Relaxed structures: Fm-3m NaCl(100) on P21/m HfSe3(001)

4 cells of NaCl(100) on 3 of HfSe3(001), with [001] along [100]; the film is strained by +0.6% and −3.1% in the plane and +0.8% along its normal. The learned potential PET-MAD placed the film on the substrate, for up to three pairs of terminations. DFT then relaxed up to 6 Å on each side of the interface, with the rest of the substrate held and the rest of the film rigid, and the same atoms of each slab alone.

The interface (28 Cl, 18 Hf, 28 Na and 54 Se atoms), relaxed in r2SCAN+rVV10:
128
Lattice="0 5.3766 0 -11.1691 0 0 0 0 60.48" pbc="T T F"
Se -10.245 2.143 7.649
Se -6.521 2.143 7.649
Se -2.799 2.143 7.649
Se -10.237 5.163 7.627
Se -6.514 5.163 7.627
Se -2.791 5.163 7.627
Hf -8.38 0.96 9.249
Hf -4.656 0.96 9.249
Hf -0.933 0.96 9.249
Se -8.377 3.65 10.239
Se -4.654 3.65 10.239
Se -0.93 3.65 10.239
Se -10.239 0.956 11.219
Se -6.516 0.956 11.219
Se -2.793 0.956 11.219
Hf -10.238 3.645 12.206
Hf -6.515 3.645 12.206
Hf -2.792 3.645 12.206
Se -8.377 2.452 13.803
Se -4.654 2.452 13.803
Se -0.931 2.452 13.803
Se -8.377 4.816 13.835
Se -4.654 4.816 13.835
Se -0.931 4.816 13.835
Se -10.238 1.014 17.046
Se -6.515 1.014 17.046
Se -2.792 1.014 17.046
Se -10.238 3.378 17.078
Se -6.515 3.378 17.078
Se -2.792 3.378 17.078
Hf -8.377 2.184 18.676
Hf -4.654 2.184 18.676
Hf -0.931 2.184 18.676
Se -8.377 4.875 19.655
Se -4.654 4.875 19.655
Se -0.931 4.875 19.655
Se -10.238 2.185 20.642
Se -6.515 2.185 20.642
Se -2.792 2.185 20.642
Hf -10.238 4.876 21.621
Hf -6.515 4.876 21.621
Hf -2.792 4.876 21.621
Se -8.377 3.683 23.219
Se -4.654 3.683 23.219
Se -0.931 3.683 23.219
Se -8.377 0.67 23.251
Se -4.654 0.67 23.251
Se -0.931 0.67 23.251
Se -10.238 2.244 26.461
Se -6.515 2.244 26.461
Se -2.792 2.244 26.461
Se -10.238 4.609 26.493
Se -6.515 4.609 26.493
Se -2.792 4.609 26.493
Hf -8.377 3.415 28.091
Hf -4.654 3.415 28.091
Hf -0.931 3.415 28.091
Se -8.377 0.721 29.07
Se -4.653 0.739 29.072
Se -0.93 0.723 29.07
Se -10.238 3.413 30.057
Se -6.516 3.413 30.057
Se -2.79 3.414 30.057
Hf -10.238 0.717 31.036
Hf -6.517 0.73 31.04
Hf -2.789 0.732 31.04
Se -4.65 4.848 32.534
Se -8.393 1.942 32.596
Se -0.913 1.938 32.605
Se -8.358 4.957 32.707
Se -0.949 4.953 32.699
Se -4.656 1.829 32.772
Cl -10.308 3.962 35.949
Cl -7.504 1.287 36.038
Cl -1.95 1.283 36.024
Cl -4.729 3.984 36.037
Na -10.312 1.277 36.079
Na -4.728 1.298 36.097
Na -7.517 3.976 36.071
Na -1.936 3.973 36.067
Cl -10.313 1.279 38.83
Na -7.516 1.283 38.833
Na -1.939 1.282 38.828
Na -10.31 3.967 38.8
Cl -7.526 3.971 38.837
Na -4.726 3.974 38.829
Cl -1.928 3.97 38.833
Cl -4.726 1.286 38.853
Na -10.312 1.282 41.632
Cl -7.52 1.282 41.632
Na -4.728 1.282 41.632
Cl -1.936 1.282 41.632
Cl -10.312 3.97 41.632
Na -7.52 3.97 41.632
Cl -4.728 3.97 41.632
Na -1.936 3.97 41.632
Cl -10.312 1.282 44.429
Na -7.52 1.282 44.429
Cl -4.728 1.282 44.429
Na -1.936 1.282 44.429
Na -10.312 3.97 44.429
Cl -7.52 3.97 44.429
Na -4.728 3.97 44.429
Cl -1.936 3.97 44.429
Na -10.312 1.282 47.226
Cl -7.52 1.282 47.226
Na -4.728 1.282 47.226
Cl -1.936 1.282 47.226
Cl -10.312 3.97 47.226
Na -7.52 3.97 47.226
Cl -4.728 3.97 47.226
Na -1.936 3.97 47.226
Cl -10.309 1.284 50.009
Na -7.507 1.288 50.041
Cl -4.724 1.284 50.009
Na -1.923 1.288 50.041
Na -10.299 3.976 50.041
Cl -7.517 3.972 50.009
Na -4.715 3.976 50.041
Cl -1.932 3.972 50.009
Na -10.306 1.284 52.762
Na -4.722 1.284 52.762
Na -7.514 3.972 52.762
Na -1.93 3.972 52.762
Cl -7.515 1.283 52.872
Cl -1.93 1.283 52.872
Cl -10.307 3.971 52.872
Cl -4.722 3.971 52.872

The strained slab of Fm-3m NaCl(100) alone (28 Cl and 28 Na atoms), relaxed in r2SCAN+rVV10:
56
Lattice="0 5.3766 0 -11.1691 0 0 0 0 30.24" pbc="T T F"
Cl -7.521 1.276 6.68
Cl -1.937 1.276 6.682
Cl -10.31 3.965 6.682
Cl -4.727 3.963 6.68
Na -10.318 1.278 6.796
Na -4.735 1.276 6.796
Na -7.518 3.966 6.796
Na -1.934 3.966 6.793
Cl -10.313 1.279 9.539
Na -7.522 1.28 9.503
Cl -4.728 1.278 9.541
Na -1.938 1.279 9.504
Na -10.308 3.968 9.497
Cl -7.518 3.968 9.54
Na -4.722 3.968 9.502
Cl -1.933 3.966 9.539
Na -10.314 1.277 12.321
Cl -7.522 1.277 12.321
Na -4.73 1.277 12.321
Cl -1.938 1.277 12.321
Cl -10.314 3.966 12.321
Na -7.522 3.966 12.321
Cl -4.73 3.966 12.321
Na -1.938 3.966 12.321
Cl -10.314 1.277 15.118
Na -7.522 1.277 15.118
Cl -4.73 1.277 15.118
Na -1.938 1.277 15.118
Na -10.314 3.966 15.118
Cl -7.522 3.966 15.118
Na -4.73 3.966 15.118
Cl -1.938 3.966 15.118
Na -10.314 1.277 17.915
Cl -7.522 1.277 17.915
Na -4.73 1.277 17.915
Cl -1.938 1.277 17.915
Cl -10.314 3.966 17.915
Na -7.522 3.966 17.915
Cl -4.73 3.966 17.915
Na -1.938 3.966 17.915
Cl -10.311 1.28 20.697
Na -7.509 1.284 20.729
Cl -4.726 1.28 20.697
Na -1.924 1.284 20.729
Na -10.301 3.972 20.729
Cl -7.519 3.968 20.697
Na -4.717 3.972 20.729
Cl -1.934 3.968 20.697
Na -10.308 1.28 23.45
Na -4.724 1.28 23.45
Na -7.516 3.968 23.45
Na -1.932 3.968 23.45
Cl -7.516 1.279 23.56
Cl -1.932 1.279 23.56
Cl -10.309 3.967 23.56
Cl -4.724 3.967 23.56
